Relaxed structures: Im-3m Li(100) on Fm-3m ThSe(100)

13 cells of Li(100) on 9 of ThSe(100), with [032] along [011]; the film is strained by +0.4% and +0.4% in the plane and −0.4% along its normal. The learned potential PET-MAD placed the film on the substrate, for up to three pairs of terminations. DFT then relaxed up to 6 Å on each side of the interface, with the rest of the substrate held and the rest of the film rigid, and the same atoms of each slab alone.

The interface (Li91Se36Th36), relaxed in r2SCAN+rVV10:
163
Lattice="12.5716 0 0 0 12.5716 0 0 0 35.84" pbc="T T F"
Se 0.02 4.12 7.04
Se 4.21 4.12 7.04
Se 8.401 4.12 7.04
Se 0.02 8.31 7.04
Se 4.21 8.31 7.04
Se 8.401 8.31 7.04
Se 0.02 12.501 7.04
Se 4.21 12.501 7.04
Se 8.401 12.501 7.04
Th 2.115 2.022 7.646
Th 6.306 2.022 7.646
Th 10.496 2.022 7.646
Th 2.115 6.213 7.646
Th 6.306 6.213 7.646
Th 10.496 6.213 7.646
Th 2.115 10.403 7.646
Th 6.306 10.403 7.646
Th 10.496 10.403 7.646
Th 0.011 4.158 10.135
Th 4.202 4.158 10.135
Th 8.392 4.158 10.135
Th 0.011 8.348 10.135
Th 4.202 8.348 10.135
Th 8.392 8.348 10.135
Th 0.011 12.539 10.135
Th 4.202 12.539 10.135
Th 8.392 12.539 10.135
Se 2.107 2.063 10.5
Se 6.298 2.063 10.5
Se 10.488 2.063 10.5
Se 2.107 6.253 10.5
Se 6.298 6.253 10.5
Se 10.488 6.253 10.5
Se 2.107 10.444 10.5
Se 6.298 10.444 10.5
Se 10.488 10.444 10.5
Se 0.004 0 13.121
Se 4.218 4.147 13.098
Se 0.011 4.161 13.085
Se 8.373 4.173 13.127
Se 0.035 8.328 13.097
Se 8.398 8.349 13.124
Se 4.183 8.355 13.103
Se 4.198 12.548 13.09
Se 8.396 12.526 13.107
Th 10.511 10.434 13.425
Th 2.11 2.075 13.518
Th 6.307 2.051 13.52
Th 10.468 2.082 13.503
Th 2.123 6.237 13.518
Th 10.487 6.249 13.496
Th 6.283 6.269 13.507
Th 6.291 10.443 13.479
Th 2.091 10.459 13.488
Th 0.038 4.129 16.048
Th 8.474 0.054 16.067
Th 4.203 4.191 16.081
Th 8.383 4.152 16.133
Th 8.337 8.345 16.112
Th 4.213 8.403 16.082
Th 12.505 8.35 16.059
Th 0.037 12.473 16.111
Th 4.194 12.515 16.052
Se 10.432 10.451 16.394
Se 6.362 10.53 16.534
Se 10.555 2.066 16.616
Se 10.488 6.225 16.583
Se 6.266 6.268 16.614
Se 2.09 10.405 16.583
Se 6.277 2.038 16.669
Se 2.128 2.069 16.656
Se 2.087 6.275 16.654
Li 6.518 12.559 18.564
Li 4.464 2.068 18.702
Li 10.482 3.559 18.721
Li 2.094 4.129 18.736
Li 12.373 6.139 18.681
Li 11.063 10.257 18.708
Li 0.404 1.773 18.765
Li 6.325 4.82 18.771
Li 3.785 6.58 18.803
Li 1.624 8.95 18.831
Li 5.385 10.005 18.781
Li 9.783 7.275 18.864
Li 2.751 11.652 18.885
Li 10.178 0.56 19.48
Li 7.589 2.446 19.67
Li 6.631 7.511 19.668
Li 8.322 10.257 19.66
Li 0.376 11.525 20.347
Li 8.961 5.166 20.396
Li 4.248 4.309 20.512
Li 11.71 8.384 20.532
Li 12.436 3.872 20.581
Li 2.51 1.533 20.735
Li 3.68 9.134 20.652
Li 4.964 12.227 20.666
Li 1.633 6.522 20.849
Li 7.89 0.064 21.614
Li 8.814 7.966 21.746
Li 12.433 1.197 21.902
Li 9.762 2.847 21.864
Li 6.142 9.812 21.919
Li 10.569 10.825 21.898
Li 5.201 2.126 21.968
Li 6.764 4.953 21.96
Li 11.471 5.984 22.009
Li 4.287 6.811 21.953
Li 1.169 9.049 22.119
Li 2.809 11.607 22.14
Li 2.087 3.987 22.206
Li 10.261 0.625 23.727
Li 2.525 1.592 23.727
Li 7.36 2.559 23.727
Li 12.195 3.526 23.727
Li 4.459 4.493 23.727
Li 9.294 5.46 23.727
Li 1.558 6.427 23.727
Li 6.393 7.394 23.727
Li 11.228 8.361 23.727
Li 3.492 9.328 23.727
Li 8.327 10.295 23.727
Li 0.591 11.262 23.727
Li 5.426 12.229 23.727
Li 7.842 0.143 25.404
Li 0.105 1.11 25.404
Li 4.941 2.077 25.404
Li 9.776 3.044 25.404
Li 2.039 4.011 25.404
Li 6.875 4.978 25.404
Li 11.71 5.945 25.404
Li 3.974 6.912 25.404
Li 8.809 7.879 25.404
Li 1.072 8.846 25.404
Li 5.908 9.813 25.404
Li 10.743 10.78 25.404
Li 3.006 11.747 25.404
Li 10.259 0.63 27.068
Li 2.523 1.598 27.068
Li 7.358 2.565 27.068
Li 12.194 3.532 27.068
Li 4.457 4.499 27.068
Li 9.292 5.466 27.068
Li 1.556 6.433 27.068
Li 6.391 7.4 27.068
Li 11.226 8.367 27.068
Li 3.49 9.334 27.068
Li 8.325 10.301 27.068
Li 0.589 11.268 27.068
Li 5.424 12.235 27.068
Li 7.839 0.148 28.909
Li 0.103 1.115 28.909
Li 4.938 2.082 28.909
Li 9.773 3.049 28.909
Li 2.037 4.016 28.909
Li 6.872 4.984 28.909
Li 11.707 5.95 28.909
Li 3.971 6.918 28.909
Li 8.806 7.885 28.909
Li 1.07 8.852 28.909
Li 5.905 9.819 28.909
Li 10.74 10.786 28.909
Li 3.004 11.753 28.909

The strained slab of Im-3m Li(100) alone (Li91), relaxed in r2SCAN+rVV10:
91
Lattice="12.5716 0 0 0 12.5716 0 0 0 24" pbc="T T F"
Li 7.842 0.143 6.817
Li 0.105 1.11 6.817
Li 4.941 2.077 6.817
Li 9.776 3.044 6.817
Li 2.039 4.011 6.817
Li 6.875 4.978 6.817
Li 11.71 5.945 6.817
Li 3.973 6.912 6.817
Li 8.809 7.879 6.817
Li 1.072 8.847 6.817
Li 5.907 9.813 6.817
Li 10.743 10.781 6.817
Li 3.006 11.748 6.817
Li 10.261 0.625 8.659
Li 2.525 1.592 8.659
Li 7.36 2.559 8.659
Li 12.196 3.526 8.659
Li 4.459 4.493 8.659
Li 9.294 5.46 8.659
Li 1.558 6.427 8.659
Li 6.393 7.394 8.659
Li 11.229 8.361 8.659
Li 3.492 9.329 8.659
Li 8.327 10.296 8.659
Li 0.591 11.263 8.659
Li 5.426 12.23 8.659
Li 7.845 0.138 10.323
Li 0.108 1.105 10.323
Li 4.944 2.072 10.323
Li 9.779 3.039 10.323
Li 2.042 4.006 10.323
Li 6.878 4.973 10.323
Li 11.713 5.94 10.323
Li 3.977 6.907 10.323
Li 8.812 7.875 10.323
Li 1.075 8.841 10.323
Li 5.911 9.809 10.323
Li 10.746 10.776 10.323
Li 3.01 11.743 10.323
Li 10.264 0.62 12.001
Li 2.527 1.587 12.001
Li 7.362 2.554 12.001
Li 12.198 3.521 12.001
Li 4.461 4.488 12.001
Li 9.296 5.455 12.001
Li 1.56 6.422 12.001
Li 6.395 7.389 12.001
Li 11.23 8.356 12.001
Li 3.494 9.323 12.001
Li 8.329 10.29 12.001
Li 0.593 11.257 12.001
Li 5.428 12.224 12.001
Li 7.844 0.138 13.678
Li 0.108 1.105 13.678
Li 4.943 2.072 13.678
Li 9.778 3.039 13.678
Li 2.042 4.006 13.678
Li 6.877 4.973 13.678
Li 11.712 5.94 13.678
Li 3.976 6.907 13.678
Li 8.811 7.874 13.678
Li 1.075 8.841 13.678
Li 5.91 9.808 13.678
Li 10.745 10.775 13.678
Li 3.009 11.742 13.678
Li 10.262 0.625 15.342
Li 2.525 1.593 15.342
Li 7.361 2.559 15.342
Li 12.196 3.527 15.342
Li 4.46 4.494 15.342
Li 9.295 5.461 15.342
Li 1.558 6.428 15.342
Li 6.394 7.395 15.342
Li 11.229 8.362 15.342
Li 3.493 9.329 15.342
Li 8.328 10.296 15.342
Li 0.591 11.263 15.342
Li 5.427 12.23 15.342
Li 7.842 0.143 17.183
Li 0.105 1.11 17.183
Li 4.941 2.077 17.183
Li 9.776 3.044 17.183
Li 2.039 4.011 17.183
Li 6.875 4.978 17.183
Li 11.71 5.945 17.183
Li 3.974 6.912 17.183
Li 8.809 7.88 17.183
Li 1.072 8.847 17.183
Li 5.908 9.814 17.183
Li 10.743 10.781 17.183
Li 3.006 11.748 17.183
